Relaxed point defects in Mn2Mg2Li4AlSc3O12 (P2)

Each is one defect in a periodic cell, named by the atoms that it adds and removes. Nearby atoms may have rearranged, and its site needn't be the most stable one. Unless it was free, the lattice is the bulk crystal's, which may come from another functional.

One O vacancy (Al4Li16Mg8Mn8O47Sc12), relaxed in r2SCAN+U:
95
Lattice="3.2484 0 -9.7687 -10.3414 0 -0.1252 15.5121 9.1833 0.1879" pbc="T T T"
Mn -1.915 0.093 -9.827
Li 8.418 6.025 -9.698
Sc 5.866 7.632 -9.731
Sc 11.004 7.619 -9.658
Mn 3.338 0.282 -9.643
O -1.064 1.656 -8.649
O 1.61 3.089 -8.619
O 6.791 3.067 -8.551
O 4.021 4.307 -8.607
O 9.179 4.37 -8.537
O 6.726 6.141 -8.452
O 11.91 6.134 -8.4
O 9.342 7.695 -8.429
O 14.521 7.706 -8.371
O 11.857 9.053 -8.384
O 17.021 9.084 -8.327
Mg -5.278 0.011 -7.363
Li -2.747 1.597 -7.402
Sc -0.17 3.032 -7.369
Mg -0.142 0.052 -7.35
Li 2.368 1.608 -7.313
Sc 5.016 3.026 -7.299
Mg 2.431 4.572 -7.343
Mg 7.597 4.588 -7.271
Li 5.05 6.266 -7.275
Sc 7.624 7.625 -7.258
Li 10.207 6.227 -7.214
Sc 12.801 7.608 -7.195
O -4.411 1.646 -6.135
O 0.75 1.652 -6.086
O -1.953 3.08 -6.131
O 3.223 3.061 -6.087
O 0.838 4.372 -6.08
O 3.336 6.129 -6.13
O 8.489 6.136 -6.058
O 5.892 7.707 -6.076
O 6.004 4.359 -6.014
O 11.071 7.682 -6.001
O 8.564 9.053 -6.032
O 13.732 9.064 -5.991
Al -3.554 3.03 -4.957
Mn -3.535 0.091 -4.933
Mn 1.627 0.088 -4.876
Li -0.965 1.577 -4.923
Li 4.199 1.567 -4.872
Al 1.614 3.034 -4.898
Mn 4.208 4.613 -4.863
Li 1.622 5.994 -4.898
Mn 9.375 4.611 -4.799
Li 6.801 6 -4.801
Sc 4.219 7.613 -4.836
Sc 9.381 7.601 -4.767
O -2.69 1.664 -3.771
O 2.488 1.656 -3.705
O 0.015 3.08 -3.732
O 5.184 3.083 -3.662
O 2.402 4.371 -3.733
O 7.563 4.379 -3.659
O 5.103 6.147 -3.565
O 10.278 6.136 -3.506
O 7.711 7.709 -3.537
O 12.891 7.713 -3.479
O 10.214 9.068 -3.509
O 15.384 9.077 -3.45
Mg -6.939 0.051 -2.527
Li -4.37 1.608 -2.518
Li 0.8 1.615 -2.465
Sc -1.797 3.038 -2.499
Mg 0.812 4.594 -2.467
Mg -1.751 0.063 -2.442
Sc 3.393 3.036 -2.434
Mg 5.973 4.598 -2.387
Li 3.411 6.248 -2.393
Li 8.573 6.241 -2.326
Sc 5.977 7.642 -2.346
Sc 11.167 7.625 -2.306
O -6.043 1.656 -1.265
O -0.901 1.651 -1.24
O -3.58 3.087 -1.248
O 1.598 3.095 -1.211
O -0.797 4.389 -1.206
O 1.701 6.146 -1.238
O 6.864 6.147 -1.173
O 4.277 7.73 -1.173
O 6.936 9.086 -1.156
O 4.378 4.376 -1.127
O 9.436 7.703 -1.126
O 12.104 9.076 -1.107
Al -5.181 3.039 -0.078
Al -0.043 3.071 -0.067
Li -2.599 1.592 -0.049
Li 2.622 1.593 -0.019
Mn 2.578 4.616 0.022
Li -0.008 6.031 -0.022
Mn 7.732 4.624 0.089
